Crystal record: Sc3TaSn2 (P-3m1)

Sc3TaSn2 was built from Ti3TaSn2 (P-3m1; itself a constructed crystal) by replacing Ti by Sc.

r2SCAN: meta-GGA DFT (VASP), gave the structure
PBEsol: plane-wave DFT (VASP), relaxed for itself
PET-OMAD-S: machine-learned potential, relaxed for itself
revTPSS: meta-GGA DFT (VASP), at the r2SCAN geometry

Computing times, on virtual CPUs of a shared AMD EPYC server
Method | k-points | One run
r2SCAN (VASP) | 9×9×6 | 6.2 min on 1 CPU
PBEsol (VASP) | 9×9×6 | 3.2 min on 1 CPU
MGGAC (VASP) | 9×9×6 | 6.3 min on 1 CPU
revTPSS (VASP) | 9×9×6 | 6.5 min on 1 CPU
PET-OMAD-S | n/a | under 1 s on 1 CPU
One run is the wall time to compute the 6-atom cell from scratch, at fixed geometry with those k-points, plus any analysis of its bands, orbitals and charges, which differs between methods.

The density of states is a broadened average over interpolated bands, and can be 20% or more from the value at the Fermi level itself.

The crystal is trigonal (P-3m1). Its primitive cell in extended XYZ format, in Å:
6
Lattice="4.9351 0 0 -2.4676 4.2739 0 0 0 6.039" pbc="T T T"
Sc 0 0 0
Sc 0 2.849 1.787
Sc 2.468 1.425 4.252
Sn 0 2.849 4.652
Sn 2.468 1.425 1.387
Ta 0 0 3.019

Formation energy (eV/atom): r2SCAN gives −0.440, PBEsol gives −0.458, PET-OMAD-S gives −0.477
Volume per atom (Å³): r2SCAN gives 21.23, PBEsol gives 20.54, PET-OMAD-S gives 20.45
Bulk modulus (GPa): r2SCAN gives 94, PBEsol gives 97, PET-OMAD-S gives 91
Density of states at E_F (states/eV per atom): r2SCAN gives 0.89, PBEsol gives 0.96, revTPSS gives 1.00
Shear modulus (GPa): r2SCAN gives 42, PBEsol gives 42, PET-OMAD-S gives 43
Debye temperature from elasticity (K): r2SCAN gives 289, PBEsol gives 290, PET-OMAD-S gives 292
Highest phonon at Γ (cm⁻¹): PBEsol gives 256, PET-OMAD-S gives 263

It has no band gap in r2SCAN, and the states at the Fermi level are mainly Sc d and Ta d.

At 0 K, PBEsol finds no imaginary vibration at the zone centre.